Relaxed crystal structures

Sc31HfAg32 (Im-3m), relaxed in r2SCAN:
{"group": "Im-3m", "cell": {"a": 13.662}, "sites": [["Sc", "6b", 0, 0.5, 0.5], ["Sc", "8c", 0.25, 0.25, 0.25], ["Sc", "12d", 0.25, 0, 0.5], ["Sc", "12e", 0.2513, 0, 0], ["Sc", "24h", 0, 0.2497, 0.2497], ["Hf", "2a", 0, 0, 0], ["Ag", "16f", 0.1234, 0.1234, 0.1234], ["Ag", "48k", 0.1253, 0.1253, 0.3757]]}

Sc31MoAg32 (Im-3m), relaxed in r2SCAN:
{"group": "Im-3m", "cell": {"a": 13.628}, "sites": [["Sc", "6b", 0, 0.5, 0.5], ["Sc", "8c", 0.25, 0.25, 0.25], ["Sc", "12d", 0.25, 0, 0.5], ["Sc", "12e", 0.2189, 0, 0], ["Sc", "24h", 0, 0.2566, 0.2566], ["Mo", "2a", 0, 0, 0], ["Ag", "16f", 0.1339, 0.1339, 0.1339], ["Ag", "48k", 0.1174, 0.1174, 0.3671]]}

Sc31IrAg32 (Im-3m), relaxed in r2SCAN:
{"group": "Im-3m", "cell": {"a": 13.621}, "sites": [["Sc", "6b", 0, 0.5, 0.5], ["Sc", "8c", 0.25, 0.25, 0.25], ["Sc", "12d", 0.25, 0, 0.5], ["Sc", "12e", 0.2101, 0, 0], ["Sc", "24h", 0, 0.2589, 0.2589], ["Ir", "2a", 0, 0, 0], ["Ag", "16f", 0.1363, 0.1363, 0.1363], ["Ag", "48k", 0.1153, 0.1153, 0.3639]]}

Sc31CrAg32 (Im-3m), relaxed in r2SCAN:
{"group": "Im-3m", "cell": {"a": 13.64}, "sites": [["Sc", "6b", 0, 0.5, 0.5], ["Sc", "8c", 0.25, 0.25, 0.25], ["Sc", "12d", 0.25, 0, 0.5], ["Sc", "12e", 0.2408, 0, 0], ["Sc", "24h", 0, 0.2526, 0.2526], ["Cr", "2a", 0, 0, 0], ["Ag", "16f", 0.1281, 0.1281, 0.1281], ["Ag", "48k", 0.1221, 0.1221, 0.3718]]}

Sc31CrAg32 (Im-3m), relaxed in PBEsol:
{"group": "Im-3m", "cell": {"a": 13.506}, "sites": [["Sc", "6b", 0, 0.5, 0.5], ["Sc", "8c", 0.25, 0.25, 0.25], ["Sc", "12d", 0.25, 0, 0.5], ["Sc", "12e", 0.2403, 0, 0], ["Sc", "24h", 0, 0.2526, 0.2526], ["Cr", "2a", 0, 0, 0], ["Ag", "16f", 0.1276, 0.1276, 0.1276], ["Ag", "48k", 0.1219, 0.1219, 0.3717]]}

Sc31NbAg32 (Im-3m), no spin, relaxed in r2SCAN:
{"group": "Im-3m", "cell": {"a": 13.642}, "sites": [["Sc", "6b", 0, 0.5, 0.5], ["Sc", "8c", 0.25, 0.25, 0.25], ["Sc", "12d", 0.25, 0, 0.5], ["Sc", "12e", 0.2374, 0, 0], ["Sc", "24h", 0, 0.2529, 0.2529], ["Nb", "2a", 0, 0, 0], ["Ag", "16f", 0.1292, 0.1292, 0.1292], ["Ag", "48k", 0.1215, 0.1215, 0.372]]}

Sc31TaAg32 (Im-3m), relaxed in PBEsol:
{"group": "Im-3m", "cell": {"a": 13.51}, "sites": [["Sc", "6b", 0, 0.5, 0.5], ["Sc", "8c", 0.25, 0.25, 0.25], ["Sc", "12d", 0.25, 0, 0.5], ["Sc", "12e", 0.2359, 0, 0], ["Sc", "24h", 0, 0.2537, 0.2537], ["Ta", "2a", 0, 0, 0], ["Ag", "16f", 0.1292, 0.1292, 0.1292], ["Ag", "48k", 0.1209, 0.1209, 0.3707]]}

Sc31PdAg32 (Im-3m), relaxed in PBEsol:
{"group": "Im-3m", "cell": {"a": 13.493}, "sites": [["Sc", "6b", 0, 0.5, 0.5], ["Sc", "8c", 0.25, 0.25, 0.25], ["Sc", "12d", 0.25, 0, 0.5], ["Sc", "12e", 0.2282, 0, 0], ["Sc", "24h", 0, 0.2558, 0.2558], ["Pd", "2a", 0, 0, 0], ["Ag", "16f", 0.1321, 0.1321, 0.1321], ["Ag", "48k", 0.1183, 0.1183, 0.3677]]}

Sc31VAg32 (Im-3m), relaxed in r2SCAN:
{"group": "Im-3m", "cell": {"a": 13.638}, "sites": [["Sc", "6b", 0, 0.5, 0.5], ["Sc", "8c", 0.25, 0.25, 0.25], ["Sc", "12d", 0.25, 0, 0.5], ["Sc", "12e", 0.2372, 0, 0], ["Sc", "24h", 0, 0.2532, 0.2532], ["V", "2a", 0, 0, 0], ["Ag", "16f", 0.1289, 0.1289, 0.1289], ["Ag", "48k", 0.1212, 0.1212, 0.3711]]}

Sc31WAg32 (Im-3m), relaxed in r2SCAN:
{"group": "Im-3m", "cell": {"a": 13.628}, "sites": [["Sc", "6b", 0, 0.5, 0.5], ["Sc", "8c", 0.25, 0.25, 0.25], ["Sc", "12d", 0.25, 0, 0.5], ["Sc", "12e", 0.219, 0, 0], ["Sc", "24h", 0, 0.2568, 0.2568], ["W", "2a", 0, 0, 0], ["Ag", "16f", 0.1337, 0.1337, 0.1337], ["Ag", "48k", 0.1175, 0.1175, 0.3671]]}

Sc31TiAg32 (Im-3m), relaxed in r2SCAN:
{"group": "Im-3m", "cell": {"a": 13.648}, "sites": [["Sc", "6b", 0, 0.5, 0.5], ["Sc", "8c", 0.25, 0.25, 0.25], ["Sc", "12d", 0.25, 0, 0.5], ["Sc", "12e", 0.2405, 0, 0], ["Sc", "24h", 0, 0.2521, 0.2521], ["Ti", "2a", 0, 0, 0], ["Ag", "16f", 0.1284, 0.1284, 0.1284], ["Ag", "48k", 0.1225, 0.1225, 0.3725]]}

Sc31ZrAg32 (Im-3m), relaxed in r2SCAN:
{"group": "Im-3m", "cell": {"a": 13.666}, "sites": [["Sc", "6b", 0, 0.5, 0.5], ["Sc", "8c", 0.25, 0.25, 0.25], ["Sc", "12d", 0.25, 0, 0.5], ["Sc", "12e", 0.2438, 0, 0], ["Sc", "24h", 0, 0.2517, 0.2517], ["Zr", "2a", 0, 0, 0], ["Ag", "16f", 0.1291, 0.1291, 0.1291], ["Ag", "48k", 0.1232, 0.1232, 0.3734]]}

Sc31ZrAg32 (Im-3m), relaxed in PBEsol:
{"group": "Im-3m", "cell": {"a": 13.534}, "sites": [["Sc", "6b", 0, 0.5, 0.5], ["Sc", "8c", 0.25, 0.25, 0.25], ["Sc", "12d", 0.25, 0, 0.5], ["Sc", "12e", 0.2502, 0, 0], ["Sc", "24h", 0, 0.2502, 0.2502], ["Zr", "2a", 0, 0, 0], ["Ag", "16f", 0.1254, 0.1254, 0.1254], ["Ag", "48k", 0.1248, 0.1248, 0.3751]]}

Sc31RhAg32 (Im-3m), relaxed in r2SCAN:
{"group": "Im-3m", "cell": {"a": 13.619}, "sites": [["Sc", "6b", 0, 0.5, 0.5], ["Sc", "8c", 0.25, 0.25, 0.25], ["Sc", "12d", 0.25, 0, 0.5], ["Sc", "12e", 0.2159, 0, 0], ["Sc", "24h", 0, 0.2579, 0.2579], ["Rh", "2a", 0, 0, 0], ["Ag", "16f", 0.1349, 0.1349, 0.1349], ["Ag", "48k", 0.1162, 0.1162, 0.3651]]}
